Relaxed surfaces of Nb6C5 (C2/m)

Miller indices refer to the conventional cell with roughly a = 5.5 Å, b = 9.5 Å, c = 5.5 Å, beta = 109.5°. A slab's termination, or an adsorbate's site, needn't be the most stable one. Unless it was free, the lattice is the bulk crystal's, which may come from another functional.

A (131) slab (25 C and 30 Nb atoms), relaxed in r2SCAN:
55
Lattice="7.0678 0 0 2.8327 8.5105 0 0 0 23.9135" pbc="T T F"
C 3.887 1.1 7.396
C 5.294 5.308 7.386
C 8.175 6.703 7.376
C 3.917 8.161 7.438
C 6.753 2.512 7.464
Nb 5.965 0.333 7.615
Nb 1.753 1.626 7.627
Nb 4.711 3.143 7.59
Nb 7.316 4.722 7.607
Nb 3.276 6.17 7.624
Nb 6.062 7.462 7.612
C 6.018 0.36 9.716
C 1.785 1.767 9.719
Nb 6.762 2.496 9.668
C 4.615 3.186 9.699
C 7.424 4.617 9.714
Nb 5.293 5.237 9.742
C 3.184 6.044 9.702
Nb 8.171 6.718 9.703
Nb 3.921 1.143 9.754
Nb 2.454 3.889 9.809
Nb 3.843 8.205 9.784
Nb 3.243 6.048 11.821
Nb 1.835 1.725 11.935
C 2.486 3.906 11.945
C 5.324 5.307 11.942
Nb 5.966 0.236 11.96
C 3.882 1.061 11.968
Nb 4.533 3.242 11.978
Nb 7.47 4.731 11.954
C 8.134 6.739 11.957
C 3.877 8.17 11.971
Nb 5.958 7.43 12.092
Nb 3.914 1.078 14.105
Nb 5.358 5.273 14.13
C 6.012 0.35 14.199
C 1.753 1.781 14.215
Nb 6.674 2.471 14.246
C 4.584 3.199 14.195
Nb 2.447 3.824 14.16
C 7.418 4.607 14.198
Nb 8.098 6.76 14.211
C 6.017 7.433 14.212
Nb 3.908 8.241 14.172
Nb 6.12 0.245 16.307
Nb 1.657 1.823 16.323
Nb 4.615 3.341 16.287
Nb 7.471 4.633 16.298
Nb 3.139 6.015 16.301
Nb 5.925 7.307 16.29
C 6.683 2.455 16.449
C 2.481 3.866 16.518
C 5.284 5.316 16.476
C 8.093 6.774 16.538
C 3.907 8.169 16.528

A (10-1) slab (25 C and 30 Nb atoms), relaxed in r2SCAN:
55
Lattice="6.3182 0 0 0 9.4904 0 0 0 24.0087" pbc="T T F"
C 6.316 1.626 7.429
C 3.152 4.745 7.447
C 6.316 7.864 7.429
C 3.155 1.592 7.484
C 3.155 7.899 7.484
Nb 4.665 3.072 7.635
Nb 4.665 6.418 7.635
Nb 1.55 0 7.67
Nb 4.759 0 7.676
Nb 1.648 3.048 7.657
Nb 1.648 6.442 7.657
C 4.742 0 9.737
C 4.739 3.144 9.743
Nb 3.158 4.745 9.677
C 4.739 6.346 9.743
Nb 3.191 1.637 9.82
Nb 6.31 1.639 9.755
C 1.584 3.172 9.757
C 1.584 6.319 9.757
Nb 3.191 7.854 9.82
Nb 6.31 7.852 9.755
Nb 0.001 4.745 9.904
Nb 4.753 0 11.848
C 0.01 1.59 12.004
C 3.169 1.575 12.004
Nb 1.556 3.076 11.981
Nb 4.781 3.076 12.028
C 0.01 4.745 12.004
Nb 1.556 6.414 11.981
Nb 4.781 6.414 12.028
C 0.01 7.9 12.004
C 3.169 7.915 12.004
Nb 1.585 0 12.16
Nb 0.018 4.745 14.105
Nb 3.147 1.637 14.189
Nb 3.147 7.854 14.189
C 1.596 0 14.271
Nb 0.028 1.639 14.254
C 1.599 3.144 14.266
C 4.754 3.172 14.252
Nb 3.18 4.745 14.332
C 1.599 6.346 14.266
C 4.754 6.319 14.252
Nb 0.028 7.852 14.254
Nb 1.578 0 16.333
Nb 4.788 0 16.339
Nb 4.689 3.048 16.351
Nb 1.673 3.072 16.374
Nb 1.673 6.418 16.374
Nb 4.689 6.442 16.351
C 3.183 1.592 16.525
C 3.183 7.899 16.525
C 0.021 1.626 16.58
C 3.185 4.745 16.562
C 0.021 7.864 16.58
